Relaxed crystal structures

CuZnO2 (C2), relaxed in r2SCAN+U:
{"group": "C2", "cell": {"a": 10.22, "b": 3.163, "c": 5.009, "beta": 103.64}, "sites": [["Cu", "4c", 0.1269, 0, 0.3806], ["Zn", "4c", 0.1216, 0.502, 0.8771], ["O", "2a", 0, 0.0413, 0], ["O", "2b", 0, 0.6184, 0.5], ["O", "4c", 0.2485, 0.3987, 0.2516]]}

CuPdO2 (Pmmm), relaxed in HSE06:
{"group": "Pmmm", "cell": {"a": 2.962, "b": 3.026, "c": 5.212}, "sites": [["Cu", "1b", 0.5, 0, 0], ["Pd", "1g", 0, 0.5, 0.5], ["O", "2q", 0, 0, 0.2415]]}
